Relaxed point defects in MgCdSe2 (P-4m2)

Each is one defect in a periodic cell, named by the atoms that it adds and removes. Nearby atoms may have rearranged, and its site needn't be the most stable one. Unless it was free, the lattice is the bulk crystal's, which may come from another functional.

Mg in place of one Se atom (Cd12Mg13Se23, charge +1, atomic moments summing to 0.4 μB), relaxed in r2SCAN:
48
Lattice="-4.2791 -8.5582 -6.0136 4.2791 -8.5582 6.0136 -8.5582 4.2791 6.0136" pbc="T T T"
Cd -5.167 -6.422 -3.22
Cd -2.324 -6.441 -3.03
Se -6.311 -8.407 -1.58
Se -6.331 -4.456 -1.547
Se -2.102 -8.599 -1.36
Se -2.08 -4.273 -1.359
Se -2.166 -12.87 -1.334
Mg -8.438 -8.498 -0.12
Mg 0.031 -12.628 0.047
Mg -4.292 -8.585 -0.008
Mg 0.021 -8.539 0.04
Mg -8.438 -4.327 -0.037
Mg -4.281 -4.286 -0.007
Mg -2.124 -14.964 0.205
Se -8.513 -6.449 1.435
Se -4.284 -6.438 1.424
Se -8.655 -2.198 1.442
Se -4.327 -2.165 1.446
Se -4.306 -10.684 1.478
Se -0.01 -6.413 1.482
Se 0.017 -2.189 1.513
Se -0.006 -10.627 1.561
Cd -6.441 -10.678 3.036
Cd -6.383 -6.423 3.029
Cd -2.186 -6.427 3.02
Cd -10.632 -6.318 2.983
Cd -6.499 -2.163 2.99
Cd -2.195 -2.057 3.031
Cd -2.194 -10.789 3.098
Se -2.218 -4.247 4.535
Se -6.393 -12.81 4.636
Se -2.237 -8.584 4.573
Se -6.44 -4.285 4.597
Se -6.375 -0.018 4.578
Se -6.453 -8.566 4.655
Se 2.141 -8.488 4.67
Mg -4.309 -4.259 6.009
Mg -8.492 -0.019 6.035
Mg -4.306 -8.582 6.089
Mg -0.192 -8.614 6.058
Mg -0.208 -4.216 6.062
Mg -8.482 4.125 6.054
Se -0.054 -6.413 7.412
Se -4.225 -2.082 7.39
Se -4.274 -6.387 7.473
Cd -6.364 -2.107 8.888
Cd -6.383 -6.513 9.051
Cd -2.182 -6.414 9.095

Mg in place of one Se atom (Cd12Mg13Se23, charge -1, atomic moments summing to 0.4 μB), relaxed in r2SCAN:
48
Lattice="-4.2791 -8.5582 -6.0136 4.2791 -8.5582 6.0136 -8.5582 4.2791 6.0136" pbc="T T T"
Cd -2.493 -6.378 -3.324
Cd -5.425 -6.451 -3.192
Cd -2.123 -10.636 -2.896
Se -6.339 -4.405 -1.471
Se -6.354 -8.46 -1.443
Se -2.085 -8.493 -1.385
Se -2.053 -4.312 -1.362
Se -2.11 -12.893 -1.287
Mg -4.243 -8.565 -0.002
Mg -8.465 -8.519 0.005
Mg -8.436 -4.289 0.016
Mg -4.236 -4.269 -0.012
Mg 0.008 -8.641 0.056
Mg -2.28 -14.998 0.321
Mg 0.252 -13.33 0.356
Se 0.034 -10.883 1.416
Se -4.313 -10.719 1.412
Se -4.306 -6.416 1.431
Se 0.033 -6.411 1.442
Se -4.297 -2.119 1.416
Se 0.086 -1.954 1.436
Se -8.549 -6.426 1.496
Se -8.52 -2.158 1.461
Cd -2.14 -10.882 2.944
Cd -2.118 -1.949 2.927
Cd -2.151 -6.411 2.964
Cd -6.426 -2.137 3.032
Cd 2.104 -10.77 3.083
Cd -6.392 -10.689 3.074
Cd -6.406 -6.423 3.066
Se -2.257 -8.647 4.404
Se -2.266 -4.178 4.409
Se -6.412 -8.563 4.646
Se -6.418 -4.274 4.631
Se -6.36 0.007 4.629
Se -6.359 -12.816 4.657
Se 2.166 -8.52 4.701
Mg -0.21 -8.67 5.883
Mg -0.212 -4.178 5.882
Mg -4.253 -8.592 6.045
Mg -4.271 -4.28 6.03
Mg -8.503 0.096 6.072
Mg -8.322 -12.371 6.337
Se -0.394 -6.42 7.126
Se -4.315 -6.414 7.485
Se -4.231 -2.126 7.455
Cd -6.381 -2.139 9
Cd -2.203 -6.393 9.118

Mg in place of one Se atom (Cd12Mg13Se23, charge -3, atomic moments summing to 0.3 μB), relaxed in r2SCAN:
48
Lattice="-4.2791 -8.5582 -6.0136 4.2791 -8.5582 6.0136 -8.5582 4.2791 6.0136" pbc="T T T"
Cd -3.248 -6.422 -4.325
Cd -2.173 -10.605 -2.811
Cd -5.475 -6.344 -2.606
Se -2.201 -8.346 -1.51
Se -2.163 -4.475 -1.483
Se -2.052 -12.896 -1.308
Se -6.443 -8.595 -1.203
Se -6.417 -4.154 -1.163
Mg -0.117 -8.494 -0.078
Mg -4.198 -8.585 0.027
Mg -12.543 -4.381 0.025
Mg -0.096 -4.319 -0.036
Mg -4.153 -4.175 0.035
Mg -8.621 -8.541 0.077
Mg -8.611 -4.167 0.114
Mg -1.61 -15.025 0.602
Se 0.001 -10.59 1.396
Se -4.219 -6.375 1.422
Se -4.23 -10.736 1.465
Se -8.632 -6.378 1.473
Se 0.017 -6.424 1.485
Se 0.05 -2.25 1.467
Se -8.858 -2.072 1.543
Se -4.238 -2.09 1.535
Cd -6.402 -6.286 2.898
Cd -6.58 -2.106 2.887
Cd -2.073 -10.808 3.04
Cd -6.415 -10.711 3.016
Cd 2.09 -10.852 3.096
Cd 2.143 -6.479 3.064
Cd -2.13 -6.417 3.056
Cd -2.063 -2.002 3.062
Se -6.273 -12.952 4.425
Se -6.287 -8.46 4.414
Se -2.127 -8.593 4.583
Se -6.458 -4.227 4.574
Se -2.155 -4.245 4.598
Se -6.448 -0.032 4.617
Se 2.242 -8.612 4.68
Mg -4.274 -8.619 6.035
Mg -0.001 -8.613 6.009
Mg -8.271 -8.489 6.042
Mg -4.324 -4.301 6.007
Mg -0.028 -4.297 6.03
Se 0.127 -6.464 7.395
Se -4.324 -6.442 7.425
Se -4.303 -2.173 7.473
Cd -2.099 -6.568 8.896

Cd in place of one Se atom (Cd13Mg12Se23, charge +2), relaxed in r2SCAN:
48
Lattice="-4.2791 -8.5582 -6.0136 4.2791 -8.5582 6.0136 -8.5582 4.2791 6.0136" pbc="T T T"
Cd -6.623 -6.418 -2.767
Se -2.17 -12.857 -1.44
Se -6.414 -8.602 -1.413
Se -2.138 -8.618 -1.387
Se -6.41 -4.24 -1.4
Se -2.125 -4.213 -1.39
Mg 0.018 -8.571 0.049
Mg -4.291 -8.541 0.032
Mg -8.544 -4.305 0.042
Mg -4.276 -4.296 0.031
Cd -1.384 -14.972 0.546
Se -4.294 -10.688 1.42
Se -8.529 -6.446 1.434
Se -4.269 -6.417 1.429
Se -0.034 -6.414 1.417
Se -8.562 -2.132 1.413
Se -4.289 -2.148 1.42
Se -0.028 -10.688 1.497
Se -0.006 -2.142 1.483
Cd -10.661 -6.384 2.95
Cd -6.436 -10.691 2.966
Cd -2.211 -10.68 3.02
Cd -6.384 -6.401 3.003
Cd -2.151 -6.418 3.011
Cd -6.398 -2.153 3.003
Cd -2.188 -2.159 3.003
Cd -10.237 -2.14 3.362
Se -6.352 -12.827 4.553
Se -6.374 -8.569 4.557
Se -2.16 -8.554 4.575
Se 2.123 -8.54 4.569
Se -6.451 -4.281 4.583
Se -2.168 -4.28 4.564
Se -6.421 -0.007 4.575
Mg -8.504 -8.248 5.814
Mg -8.492 3.991 5.815
Mg -0.059 -8.61 5.997
Mg -4.267 -8.529 6.02
Mg -4.299 -4.269 5.979
Mg -0.075 -4.226 5.999
Mg -4.292 -0.018 6.014
Mg -8.522 0.017 6.053
Se -4.267 -6.394 7.431
Se -0.007 -6.419 7.402
Se -4.279 -2.151 7.425
Cd -6.43 -2.139 8.912
Cd -6.394 -6.45 8.957
Cd -2.175 -6.438 9.033

Cd in place of one Se atom (Cd13Mg12Se23, charge +4), relaxed in r2SCAN:
48
Lattice="-4.2791 -8.5582 -6.0136 4.2791 -8.5582 6.0136 -8.5582 4.2791 6.0136" pbc="T T T"
Cd -6.93 -6.397 -2.51
Se -2.174 -12.775 -1.496
Se -6.385 -8.62 -1.413
Se -6.388 -4.193 -1.373
Se -2.093 -8.638 -1.32
Se -2.071 -4.177 -1.318
Mg -4.4 -12.655 0.013
Mg -8.517 -8.61 0.034
Mg -4.279 -8.524 0.046
Mg 0.066 -8.529 0.111
Mg -8.483 -4.279 0.116
Mg -4.256 -4.305 0.051
Se -8.438 -6.465 1.444
Se -4.219 -6.417 1.429
Se -0.033 -10.651 1.542
Se -4.294 -10.634 1.469
Se -0.066 -6.403 1.465
Se -4.306 -2.194 1.469
Se -0.014 -2.165 1.519
Se -8.585 -2.126 1.477
Cd -10.615 -6.088 2.762
Cd -6.412 -10.696 3.028
Cd -2.229 -10.65 3.049
Cd -6.281 -6.436 3.02
Cd -6.419 -2.207 3.039
Cd -2.22 -2.178 3.024
Cd -2.171 -6.425 3.072
Cd -10.165 -2.131 3.495
Se 2.145 -8.582 4.542
Se -6.284 -12.849 4.586
Se -6.359 -8.588 4.613
Se -2.148 -8.553 4.612
Se -6.447 -4.33 4.616
Se -2.158 -4.28 4.583
Se -6.369 -0.053 4.617
Mg -8.504 -7.798 5.529
Mg -8.463 3.642 5.592
Cd 2.163 -6.388 5.911
Mg -0.091 -8.722 6.034
Mg -4.288 -4.274 5.97
Mg -4.24 -8.558 6.058
Mg -8.457 -0.01 6.104
Se -4.178 -6.394 7.432
Se 0.025 -6.407 7.412
Se -4.195 -2.182 7.434
Cd -6.39 -2.127 8.735
Cd -6.35 -6.725 8.78
Cd -2.215 -6.485 9.143

Cd in place of one Se atom (Cd13Mg12Se23, charge -2), loosely relaxed in r2SCAN:
48
Lattice="-4.2791 -8.5582 -6.0136 4.2791 -8.5582 6.0136 -8.5582 4.2791 6.0136" pbc="T T T"
Cd -3 -5.699 -3.516
Cd -2.166 -10.627 -2.85
Cd -5.785 -6.352 -2.425
Se -2.238 -8.334 -1.586
Se -2.034 -12.897 -1.417
Se -2.169 -4.212 -1.304
Se -6.463 -8.665 -1.134
Se -6.488 -4.08 -1.126
Mg -0.145 -8.494 -0.136
Mg -4.196 -12.908 0.021
Mg -4.191 -8.57 0.032
Mg -0.02 -4.266 0.034
Mg -4.253 -4.123 0.13
Mg -8.694 -4.177 0.151
Cd -0.892 -15.339 1.003
Se -0.166 -10.692 1.208
Se -4.206 -10.742 1.434
Se -4.231 -6.364 1.434
Se -0.011 -6.426 1.42
Se -8.632 -6.401 1.472
Se 0.031 -2.126 1.451
Se -8.801 -2.068 1.574
Se -4.283 -2.017 1.58
Cd -6.41 -10.743 2.918
Cd -6.417 -6.348 2.924
Cd -2.087 -10.736 3.047
Cd 2.109 -6.484 3.041
Cd -2.118 -6.405 3.045
Cd -6.573 -2.112 2.968
Cd -2.087 -2.021 3.067
Se 1.986 -8.824 4.256
Se -6.262 -8.544 4.393
Se -6.373 -12.912 4.464
Se -2.064 -8.558 4.601
Se -6.45 -4.264 4.575
Se -2.087 -4.254 4.602
Se -6.457 0.027 4.59
Mg -8.255 -8.681 5.989
Mg -4.236 -8.656 5.994
Mg 0.122 -8.533 6.02
Mg -4.282 -4.326 5.978
Mg -4.382 -0.015 6.101
Se -4.26 -6.485 7.378
Se -4.333 -2.211 7.447
Se 0.235 -6.44 7.494
Cd -6.564 -6.723 8.73
Cd -2.015 -6.489 8.853
Mg -4.376 -4.592 11.585

Cd in place of one Se atom (Cd13Mg12Se23, charge +3, atomic moments summing to 0.4 μB), relaxed in r2SCAN:
48
Lattice="-4.2791 -8.5582 -6.0136 4.2791 -8.5582 6.0136 -8.5582 4.2791 6.0136" pbc="T T T"
Cd -6.776 -6.404 -2.683
Se -2.176 -12.86 -1.452
Se -6.395 -8.602 -1.427
Se -2.117 -8.632 -1.357
Se -6.402 -4.223 -1.396
Se -2.103 -4.202 -1.36
Mg -4.283 -8.531 0.036
Mg -4.269 -4.303 0.038
Mg 0.039 -8.558 0.072
Mg -8.515 -4.304 0.081
Cd -1.71 -14.963 0.294
Se -4.295 -10.67 1.429
Se -8.485 -6.463 1.448
Se -4.255 -6.418 1.43
Se -0.051 -6.406 1.424
Se -4.297 -2.163 1.429
Se -8.556 -2.137 1.445
Se -0.026 -10.665 1.533
Se -0.01 -2.15 1.499
Cd -10.639 -6.286 2.885
Cd -6.423 -10.693 2.982
Cd -2.229 -10.663 3.034
Cd -6.338 -6.42 3.023
Cd -2.158 -6.419 3.025
Cd -6.394 -2.18 3.026
Cd -2.209 -2.164 3.006
Cd -10.187 -2.142 3.424
Se -6.317 -12.828 4.57
Se -6.365 -8.587 4.588
Se -2.172 -8.547 4.586
Se 2.122 -8.526 4.561
Se -6.442 -4.304 4.604
Se -2.171 -4.278 4.561
Se -6.389 -0.026 4.594
Mg -8.51 -8.054 5.7
Mg -8.483 3.853 5.719
Mg -0.086 -8.66 5.995
Mg -4.289 -4.272 5.982
Mg -0.104 -4.172 5.994
Mg -4.258 -0.029 6.025
Mg -4.26 -8.544 6.055
Mg -8.493 0.013 6.066
Se -4.218 -6.39 7.444
Se -0.003 -6.415 7.369
Se -4.245 -2.16 7.428
Cd -6.421 -2.134 8.829
Cd -6.362 -6.539 8.909
Cd -2.178 -6.455 9.093

One interstitial Mg atom (Cd24Mg25Se48, charge +2), relaxed in r2SCAN:
97
Lattice="8.5582 0 -12.0273 4.2791 12.8372 -6.0136 8.5582 4.2791 12.0273" pbc="T T T"
Se 10.734 12.816 -13.459
Se 10.707 8.55 -13.412
Se 14.995 12.781 -13.42
Mg 8.578 12.833 -12.053
Mg 8.548 8.587 -12.015
Mg 12.868 8.576 -12.008
Mg 12.852 12.833 -11.992
Se 8.596 2.138 -10.607
Se 8.553 6.472 -10.559
Se 12.862 6.462 -10.551
Se 8.587 10.726 -10.585
Se 12.858 10.7 -10.583
Se 17.124 14.971 -10.592
Cd 10.707 6.459 -9.01
Cd 10.734 10.684 -9.017
Cd 14.999 10.71 -9.007
Cd 15 14.973 -8.998
Cd 10.715 2.138 -8.795
Se 10.76 12.838 -7.461
Se 6.456 4.306 -7.447
Se 10.715 4.336 -7.408
Se 6.428 8.577 -7.405
Se 10.715 8.573 -7.426
Se 14.989 8.581 -7.427
Se 15.006 12.839 -7.431
Se 6.436 12.865 -7.419
Mg 4.303 4.284 -6.037
Mg 8.572 4.282 -5.979
Mg 12.859 4.285 -5.973
Mg 4.275 8.53 -6
Mg 8.589 8.543 -5.997
Mg 12.856 8.563 -5.998
Mg 8.704 12.713 -5.999
Mg 12.882 12.828 -6.006
Mg 17.131 12.829 -6.002
Mg 21.286 16.986 -6.005
Se 4.35 2.139 -4.615
Se 8.591 2.139 -4.578
Se 4.308 6.391 -4.568
Se 8.573 6.419 -4.571
Se 12.839 6.428 -4.569
Se 12.849 10.703 -4.575
Se 17.111 10.684 -4.565
Se 12.857 14.978 -4.59
Se 17.12 14.964 -4.573
Se 4.273 10.645 -4.543
Se 8.581 10.658 -4.538
Cd 19.264 10.829 -3.084
Cd 6.469 2.144 -3.004
Cd 6.453 6.44 -2.998
Cd 10.708 6.418 -2.987
Cd 14.955 6.425 -2.99
Cd 6.427 10.66 -2.995
Cd 10.74 10.669 -2.978
Cd 14.967 10.737 -2.994
Cd 19.232 14.946 -2.99
Cd 14.993 14.983 -2.998
Cd 10.862 14.973 -2.896
Se 2.156 4.254 -1.4
Se 6.479 4.286 -1.444
Se 10.715 4.278 -1.424
Se 14.951 4.267 -1.448
Se 6.436 8.55 -1.407
Se 10.704 8.547 -1.408
Se 14.946 8.578 -1.443
Se 10.701 12.819 -1.414
Se 14.977 12.859 -1.412
Mg 2.154 2.14 0.01
Mg 8.599 4.294 0.014
Mg 12.833 4.257 0.008
Mg 4.424 4.404 0.018
Mg 8.575 8.557 0.023
Mg 12.828 8.575 0.015
Mg 17.004 8.686 0.011
Mg 8.58 12.82 0.043
Mg 12.846 12.839 0.018
Se 4.266 2.139 1.422
Se 8.587 6.419 1.445
Se 12.855 6.415 1.415
Se 12.838 10.708 1.444
Se 12.825 14.995 1.436
Se 8.577 10.687 1.453
Cd 14.981 14.855 2.92
Cd 10.721 6.422 3.013
Cd 6.471 6.46 3.027
Cd 10.706 10.694 3.024
Cd 14.953 10.736 3.021
Cd 10.684 14.942 3.018
Cd 14.856 6.42 3.101
Se 6.416 4.302 4.585
Se 10.713 4.285 4.586
Se 10.721 8.553 4.591
Se 10.71 12.824 4.603
Mg 8.569 4.281 5.996
Mg 8.574 8.57 5.996
Se 8.515 6.422 7.423
Cd 10.712 6.423 8.806

One interstitial Cd atom (Cd25Mg24Se48, charge +2), relaxed in r2SCAN:
97
Lattice="8.5582 0 -12.0273 4.2791 12.8372 -6.0136 8.5582 4.2791 12.0273" pbc="T T T"
Se 10.717 8.558 -13.439
Se 10.726 12.81 -13.447
Se 14.993 12.783 -13.428
Mg 12.866 8.574 -12.017
Mg 12.853 12.831 -11.992
Se 8.518 2.138 -10.576
Se 8.56 6.46 -10.568
Se 12.849 6.455 -10.563
Se 8.604 10.703 -10.599
Se 12.857 10.696 -10.589
Se 17.115 14.975 -10.603
Cd 10.706 6.458 -9.009
Cd 10.741 10.685 -9.011
Cd 14.993 10.708 -9.01
Cd 10.706 2.139 -8.807
Se 6.428 12.795 -7.47
Se 10.746 12.841 -7.462
Se 6.444 4.303 -7.435
Se 10.707 4.335 -7.417
Se 6.436 8.562 -7.426
Se 10.707 8.571 -7.43
Se 14.975 8.575 -7.435
Se 14.988 12.848 -7.449
Mg 8.568 4.283 -5.98
Mg 12.848 4.286 -5.979
Mg 8.583 8.546 -6.004
Mg 12.845 8.567 -6.007
Mg 8.688 12.721 -6.009
Mg 12.873 12.832 -6.012
Mg 17.118 12.848 -6.033
Mg 21.282 16.995 -6.019
Se 4.342 2.139 -4.61
Se 8.581 2.14 -4.585
Se 4.322 6.412 -4.589
Se 8.569 6.422 -4.58
Se 12.823 6.431 -4.585
Se 4.286 10.656 -4.557
Se 8.573 10.665 -4.552
Se 12.836 10.705 -4.586
Se 17.092 10.698 -4.596
Se 12.857 14.978 -4.594
Se 17.124 14.97 -4.582
Cd 19.261 10.896 -3.161
Cd 6.465 2.144 -3.006
Cd 10.712 2.147 -2.998
Cd 6.456 6.44 -2.998
Cd 10.699 6.421 -2.995
Cd 14.936 6.426 -3.009
Cd 6.432 10.661 -2.995
Cd 10.728 10.663 -2.994
Cd 14.957 10.726 -3.014
Cd 14.999 14.978 -3.003
Cd 19.243 14.965 -3.012
Cd 10.911 14.973 -2.854
Se 2.144 4.331 -1.45
Se 14.946 4.274 -1.461
Se 14.939 8.572 -1.456
Se 6.464 4.285 -1.447
Se 10.704 4.282 -1.431
Se 10.696 8.549 -1.416
Se 6.433 8.551 -1.413
Se 10.698 12.804 -1.417
Se 14.981 12.846 -1.428
Cd 2.152 2.143 0.004
Mg 8.588 4.293 0.008
Mg 12.824 4.263 -0.001
Mg 4.407 4.401 0.006
Mg 8.569 8.555 0.018
Mg 12.821 8.568 0.007
Mg 16.996 8.68 -0.001
Mg 8.577 12.821 0.039
Mg 12.849 12.815 0.004
Mg 17.118 12.846 -0.015
Mg 17.121 17.104 -0.018
Se 8.562 6.416 1.437
Se 12.83 6.413 1.416
Se 8.566 10.687 1.444
Se 12.839 10.695 1.443
Se 12.814 14.982 1.414
Se 4.337 2.141 1.461
Cd 14.985 14.786 2.858
Cd 10.686 6.422 3.01
Cd 6.448 6.456 3.019
Cd 10.697 10.697 3.011
Cd 14.961 10.708 3.007
Cd 10.677 14.953 3
Cd 14.785 6.415 3.143
Se 6.412 4.311 4.594
Se 10.707 4.282 4.58
Se 10.709 8.556 4.581
Se 10.706 12.835 4.583
Mg 8.571 4.284 5.998
Mg 8.562 8.572 5.982
Mg 12.839 8.568 5.993
Mg 12.837 12.828 5.996
Se 8.506 6.429 7.422
Cd 10.702 6.429 8.812

One Cd vacancy (Cd23Mg24Se48, charge -2), relaxed in r2SCAN:
95
Lattice="8.5582 0 -12.0273 4.2791 12.8372 -6.0136 8.5582 4.2791 12.0273" pbc="T T T"
Cd 10.731 10.728 -15.02
Se 10.697 8.568 -13.456
Se 14.977 12.996 -13.525
Se 10.705 12.86 -13.449
Mg 12.929 12.842 -12.091
Mg 8.566 4.187 -11.951
Mg 8.563 8.539 -12.011
Mg 12.844 8.545 -12.015
Mg 8.565 0.088 -11.949
Se 8.575 6.411 -10.596
Se 12.811 6.412 -10.599
Se 8.548 10.697 -10.604
Se 12.821 10.703 -10.604
Se 17.12 14.976 -10.604
Se 8.721 2.138 -10.517
Cd 6.572 2.142 -9.099
Cd 6.449 6.399 -9.013
Cd 6.416 10.715 -9.007
Cd 10.693 10.692 -9.016
Cd 14.961 10.698 -9.038
Cd 10.694 6.275 -8.929
Se 10.699 4.123 -7.513
Se 10.691 8.546 -7.459
Se 6.428 4.266 -7.438
Se 6.418 8.556 -7.446
Se 14.971 8.557 -7.45
Se 6.42 12.834 -7.432
Se 10.688 12.833 -7.443
Se 14.974 12.842 -7.448
Mg 8.65 4.281 -6.079
Mg 12.746 4.28 -6.078
Mg 4.299 0.005 -6.019
Mg 4.303 4.277 -6.019
Mg 4.287 8.579 -5.997
Mg 8.565 8.574 -6.005
Mg 12.819 8.555 -6.017
Mg 12.826 12.848 -6.014
Mg 17.114 12.844 -6.012
Mg 8.559 12.925 -5.943
Se 4.275 2.141 -4.577
Se 8.546 2.142 -4.588
Se 4.275 6.421 -4.588
Se 8.547 6.418 -4.59
Se 12.843 6.416 -4.58
Se 4.297 10.704 -4.578
Se 8.533 10.704 -4.585
Se 12.829 10.701 -4.58
Se 17.118 10.701 -4.581
Se 12.819 14.977 -4.567
Se 17.122 14.979 -4.57
Cd 2.146 2.138 -2.975
Cd 6.433 2.141 -3.001
Cd 10.693 2.144 -3.041
Cd 2.149 6.408 -2.986
Cd 6.42 6.429 -3
Cd 10.687 6.426 -3.022
Cd 14.973 6.416 -2.992
Cd 10.66 10.732 -3.009
Cd 14.97 10.693 -3
Cd 14.962 14.98 -3.01
Cd 6.417 10.844 -2.913
Se 2.142 4.285 -1.42
Se 6.412 4.287 -1.429
Se 10.699 4.281 -1.434
Se 14.988 4.274 -1.419
Se 6.413 8.576 -1.441
Se 10.695 8.568 -1.434
Se 14.986 8.564 -1.422
Se 14.978 12.842 -1.424
Se 10.689 12.86 -1.429
Mg 8.468 12.837 -0.067
Mg 8.552 4.27 0
Mg 12.843 4.289 0.005
Mg 12.839 8.549 0.005
Mg 8.543 8.559 -0.003
Mg 12.816 12.836 -0.011
Mg 4.282 4.19 0.069
Se 8.549 6.417 1.439
Se 8.559 10.701 1.433
Se 12.845 10.699 1.437
Se 12.838 14.974 1.429
Se 4.115 2.14 1.498
Se 12.854 6.419 1.452
Cd 6.261 2.143 2.919
Cd 6.378 6.389 3.004
Cd 10.705 6.418 3.002
Cd 10.695 10.704 3.006
Cd 10.68 14.989 2.999
Se 6.409 4.263 4.585
Se 10.696 4.282 4.595
Se 10.699 8.56 4.591
Se 10.702 12.841 4.591
Mg 8.535 4.278 6.005
Mg 8.552 8.555 6.015
Se 8.563 6.417 7.45
